Relaxed surfaces of Zn2PtO4 (Cm)

Miller indices refer to the conventional cell with roughly a = 12.1 Å, b = 12.1 Å, c = 10.5 Å, beta = 125.3°. A slab's termination, or an adsorbate's site, needn't be the most stable one. Unless it was free, the lattice is the bulk crystal's, which may come from another functional.

A (001) slab (64 O, 16 Pt and 32 Zn atoms), relaxed in r2SCAN with the first 58 atoms held:
112
Lattice="8.5517 0 0 -0.0095 8.5517 0 0 0 31.2853" pbc="T T F"
Zn 3.048 1.227 11.341
Zn 7.318 5.502 11.341
O 8.429 0.123 12.294
O 2.116 6.428 12.333
Zn 6.355 0.177 12.445
O 6.362 2.187 12.361
Zn 8.373 2.197 12.445
Pt 2.016 4.372 12.424
O 4.048 4.499 12.394
Pt 4.172 6.531 12.424
O 4.189 0.002 12.534
O 1.94 2.383 12.481
O 8.544 4.362 12.534
O 6.161 6.609 12.481
Zn 5.312 3.236 13.526
Zn 0.927 7.617 13.491
O 1.894 4.374 14.447
O 4.17 6.653 14.447
O 6.148 0.092 14.527
O 8.457 2.403 14.527
Pt 4.143 0.148 14.563
O 4.066 2.15 14.609
Zn 1.969 2.258 14.559
Pt 8.399 4.409 14.563
O 6.397 4.484 14.609
Zn 6.286 6.58 14.559
O 2.097 0.166 14.663
O 8.378 6.455 14.663
Zn 7.26 1.29 15.624
Zn 2.993 5.553 15.661
O 4.001 0.208 16.587
O 2.034 2.178 16.643
Zn 4.08 2.403 16.615
Zn 6.144 4.469 16.615
O 8.338 4.551 16.587
O 6.366 6.516 16.643
Pt 1.975 0.175 16.71
Pt 8.369 6.577 16.71
O 8.494 0.058 16.752
O 6.164 2.385 16.839
O 4.104 4.443 16.791
O 1.844 6.7 16.778
Zn 0.982 3.376 17.767
Zn 5.167 7.566 17.767
O 1.91 0.161 18.71
O 8.384 6.641 18.71
Pt 6.222 2.327 18.816
O 4.207 2.426 18.764
O 6.121 4.342 18.764
Pt 4.075 4.472 18.82
Zn 8.431 0.121 18.877
O 6.275 0.298 18.946
O 8.251 2.276 18.946
O 2.076 4.523 18.882
O 4.022 6.471 18.882
Zn 1.933 6.612 18.948
Zn 2.952 1.322 19.892
Zn 7.224 5.598 19.892
O 4.121 0.238 8.029
Zn 7.351 1.2 8.017
O 8.309 4.43 8.029
Zn 2.164 0.025 8.129
O 2.152 2.055 8.095
O 6.489 6.398 8.095
Zn 8.519 6.387 8.129
Pt 4.088 2.218 8.229
O 6.104 2.445 8.227
Pt 6.329 4.461 8.229
O 0.036 8.507 8.223
O 4.296 4.251 8.263
O 1.929 6.616 8.297
Zn 0.957 3.276 9.048
Zn 5.267 7.591 9.048
O 6.475 0.168 10.228
O 8.382 2.077 10.228
O 4.232 2.286 10.179
O 6.261 4.317 10.179
Zn 4.15 4.396 10.231
Pt 8.484 0.068 10.28
Pt 2.034 6.511 10.265
O 0.029 6.593 10.29
O 1.95 8.515 10.29
Zn 6.292 2.258 10.435
O 2.056 4.476 10.397
O 4.068 6.491 10.397
O 6.295 2.254 20.892
Zn 2.013 4.449 20.948
O 4.056 4.491 20.852
Zn 4.096 6.533 20.948
Pt 6.204 0.194 20.986
O 8.222 0.329 20.956
Pt 8.355 2.348 20.986
O 1.793 2.405 21
O 6.139 6.756 21
O 4.193 0.146 21.077
O 8.401 4.358 21.077
O 1.999 6.545 21.119
Zn 5.12 3.428 22.216
Zn 0.797 7.746 22.228
O 5.994 0.167 22.961
Pt 3.97 0.33 23.028
O 8.382 2.557 22.961
Pt 8.216 4.581 23.028
Zn 1.878 2.35 23.114
O 3.872 2.29 23.145
O 1.676 4.394 23.146
O 6.256 4.678 23.145
Zn 6.195 6.671 23.114
O 4.15 6.871 23.146
Zn 2.589 5.957 23.202
O 2.01 0.354 23.277
O 8.19 6.541 23.277

A (001) slab (64 O, 16 Pt and 32 Zn atoms), relaxed in r2SCAN with the first 56 atoms held:
112
Lattice="8.5517 0 0 -0.0095 8.5517 0 0 0 30.3959" pbc="T T F"
O 8.429 0.123 11.368
O 6.362 2.187 11.435
O 2.116 6.428 11.407
Zn 6.355 0.177 11.519
Zn 8.373 2.197 11.519
Pt 2.016 4.372 11.498
O 4.048 4.499 11.469
Pt 4.172 6.531 11.498
O 4.189 0.002 11.608
O 1.94 2.383 11.555
O 8.544 4.362 11.608
O 6.161 6.609 11.555
Zn 5.312 3.236 12.6
Zn 0.927 7.617 12.565
O 1.894 4.374 13.521
O 4.17 6.653 13.521
Pt 4.143 0.148 13.637
O 6.148 0.092 13.601
Zn 1.969 2.258 13.633
O 8.457 2.403 13.601
Pt 8.399 4.409 13.637
Zn 6.286 6.58 13.633
O 2.097 0.166 13.737
O 4.066 2.15 13.683
O 6.397 4.484 13.683
O 8.378 6.455 13.737
Zn 7.26 1.29 14.698
Zn 2.993 5.553 14.735
O 4.001 0.208 15.661
O 2.034 2.178 15.717
Zn 4.08 2.403 15.689
Zn 6.144 4.469 15.689
O 8.338 4.551 15.661
O 6.366 6.516 15.717
O 8.494 0.058 15.826
Pt 1.975 0.175 15.784
Pt 8.369 6.577 15.784
O 6.164 2.385 15.913
O 4.104 4.443 15.865
O 1.844 6.7 15.852
Zn 0.982 3.376 16.842
Zn 5.167 7.566 16.842
O 1.91 0.161 17.784
O 4.207 2.426 17.838
O 6.121 4.342 17.838
O 8.384 6.641 17.784
Pt 6.222 2.327 17.89
Pt 4.075 4.472 17.894
Zn 8.431 0.121 17.951
O 6.275 0.298 18.02
O 8.251 2.276 18.02
O 2.076 4.523 17.956
O 4.022 6.471 17.956
Zn 1.933 6.612 18.022
Zn 2.952 1.322 18.966
Zn 7.224 5.598 18.966
Zn 2.09 0.074 7.222
O 4.077 0.211 7.185
O 2.212 2.051 7.17
O 8.336 4.475 7.185
O 6.494 6.337 7.17
Zn 8.471 6.462 7.222
Pt 4.173 2.178 7.368
O 6.157 2.393 7.398
O 4.364 4.183 7.354
Pt 6.369 4.376 7.368
O 1.921 6.623 7.391
O 0.054 8.488 7.39
Zn 0.906 3.17 8.061
Zn 5.373 7.642 8.061
Pt 8.471 0.081 9.335
O 4.22 2.287 9.316
O 6.26 4.329 9.316
Zn 4.163 4.384 9.333
Pt 2.033 6.512 9.341
O 6.479 0.109 9.382
O 8.44 2.072 9.382
Zn 6.365 2.184 9.439
O 0.021 6.604 9.372
O 1.938 8.523 9.372
O 2.064 4.483 9.477
O 4.061 6.482 9.477
Zn 3.029 1.211 10.446
Zn 7.334 5.522 10.446
O 3.952 4.594 19.902
O 4.219 0.174 20.039
O 6.309 2.241 19.959
O 8.373 4.332 20.039
Zn 1.858 4.511 19.997
Zn 4.034 6.688 19.997
Pt 6.217 0.186 20.06
O 8.255 0.296 20.072
Pt 8.363 2.335 20.06
O 1.811 2.413 20.126
O 6.131 6.738 20.126
O 2.005 6.54 20.325
Zn 4.992 3.555 21.026
Zn 0.813 7.73 21.438
O 6.096 0.242 22.082
O 8.307 2.455 22.082
Zn 2.076 2.311 22.179
Zn 6.233 6.473 22.179
Pt 4.065 0.267 22.28
O 4.223 2.289 22.34
O 1.755 4.281 22.326
O 6.258 4.326 22.34
Pt 8.28 4.486 22.28
Zn 2.736 5.809 22.282
O 4.264 6.792 22.326
O 2.07 0.379 22.441
O 8.165 6.482 22.441
Zn 6.37 2.179 22.578
